Relaxed structures from a DFT study of the aqueous cleavage of the B-O bond of BF2-OSi(OH)3 (a cluster model of borosilicate glass) by acid hydrolysis with H3O⁺; 3 further explicit waters

They can include metastable forms and fragments. Learned potentials proposed many of the starting structures.

The reactants' complex (1 B, 2 F, 12 H, 8 O and 1 Si atoms, charge +1, singlet), relaxed in B3LYP-D4 in a continuum of water:
24
pbc="F F F"
O -1.499 -0.351 -1.294
Si -1.268 -1.283 0.033
O 0.081 -2.158 0.004
O -2.467 -2.335 0.331
O -1.165 -0.148 1.246
B -1.94 0.872 1.649
F -3.149 1.103 1.13
F -1.525 1.702 2.604
O -0.235 2.118 -1.078
O 1.983 1.133 -0.291
O 2.176 -1.22 -1.448
O 1.612 0.335 2.113
H -1.61 -0.757 -2.168
H 0.864 -1.85 -0.518
H -3.378 -2.021 0.443
H 2.105 0.267 -0.793
H 0.672 0.076 2.093
H -0.167 2.647 -1.888
H 1.102 1.561 -0.623
H -0.77 1.327 -1.315
H 3.026 -1.67 -1.309
H 2.023 -1.245 -2.408
H 1.673 1.025 2.793
H 1.855 0.871 0.696

The products' complex (1 B, 2 F, 12 H, 8 O and 1 Si atoms, charge +1, singlet), relaxed in B3LYP-D4 in a continuum of water:
24
pbc="F F F"
O -0.066 -1.418 -1.387
Si -1.661 -1.056 -1.182
O -2.684 -2.005 -2.005
O -1.952 -1.295 0.425
O -1.822 0.498 -1.618
B 1.41 1.741 -0.576
F 1.487 2.068 -1.931
F 2.364 2.44 0.165
O 0.059 1.909 -0.055
O -0.526 0.398 1.929
O 1.902 -0.569 2.052
O 1.766 0.261 -0.457
H 0.246 -2.324 -1.224
H -2.75 -1.943 -2.97
H -2.87 -1.368 0.736
H -0.318 1.098 1.2
H -0.2 2.842 0.015
H 1.915 -0.055 0.487
H 0.366 -0.037 2.123
H -1.1 -0.295 1.481
H 2.03 -1.524 2.175
H -1.233 1.143 -1.164
H 2.53 -0.134 2.653
H 1.107 -0.374 -0.873

An intermediate (1 B, 2 F, 12 H, 8 O and 1 Si atoms, charge +1, singlet), relaxed in B3LYP-D4 in a continuum of water:
24
pbc="F F F"
O 1.426 -1.533 -1.262
Si 0.652 -0.212 -1.854
O 1.451 1.088 -1.209
O 0.765 -0.256 -3.477
O -0.852 -0.065 -1.317
B -1.822 -0.782 -0.554
F -1.807 -2.161 -0.8
F -3.099 -0.245 -0.737
O 0.959 -1.313 1.532
O -1.545 -0.642 0.966
O 1.251 1.287 1.398
O -1.266 1.888 1.734
H 1.206 -2.41 -1.614
H 2.33 1.317 -1.55
H 0.244 0.361 -4.013
H -1.619 2.554 1.121
H 1.261 -1.922 2.225
H 1.314 -1.642 0.677
H -1.554 0.311 1.275
H -0.658 -1.014 1.254
H 1.382 1.324 0.393
H 1.24 0.297 1.616
H 0.308 1.618 1.575
H -1.568 2.152 2.62

An intermediate (1 B, 2 F, 12 H, 8 O and 1 Si atoms, charge +1, singlet), relaxed in B3LYP-D4 in a continuum of water:
24
pbc="F F F"
O -1.905 -0.075 -0.835
Si -0.702 0.704 -1.647
O -1.197 2.069 -2.383
O -0.148 -0.322 -2.779
O 0.441 0.971 -0.507
B 0.393 1.938 0.613
F -0.703 2.827 0.418
F 1.581 2.696 0.634
O 0.618 -2.694 1.126
O 0.239 1.172 1.848
O 2.092 -0.9 0.009
O -1.22 -0.828 1.614
H -2.726 -0.335 -1.282
H -1.372 2.842 -1.822
H 0.452 -0.004 -3.471
H 1.017 -3.124 1.902
H 0.329 -3.416 0.541
H -1.618 -0.646 0.711
H 0.139 1.727 2.636
H -0.61 0.023 1.803
H 1.441 -0.131 -0.234
H 2.503 -1.232 -0.811
H 1.548 -1.66 0.429
H -0.591 -1.601 1.488

An intermediate (1 B, 2 F, 12 H, 8 O and 1 Si atoms, charge +1, singlet), relaxed in B3LYP-D4 in a continuum of water:
24
pbc="F F F"
O 0.623 -0.146 2.754
Si 1.382 0.465 1.46
O 2.973 0.19 1.601
O 1.105 2.014 1.115
O 0.693 -0.492 0.239
B 0.833 -0.317 -1.271
F 1.015 -1.563 -1.833
F 1.885 0.553 -1.49
O -2.415 -1.189 -1.366
O -0.421 0.272 -1.808
O -0.965 -2.28 0.776
O -0.807 2.62 -0.732
H 0.915 0.072 3.652
H 3.598 0.668 1.034
H 0.37 2.29 0.513
H -2.082 -1.739 -0.623
H -2.613 -1.81 -2.086
H 0.013 -1.26 0.515
H -0.624 1.197 -1.452
H -1.272 -0.33 -1.675
H -0.588 -3.174 0.708
H -1.334 -2.215 1.674
H -0.576 3.381 -1.291
H -1.71 2.792 -0.417
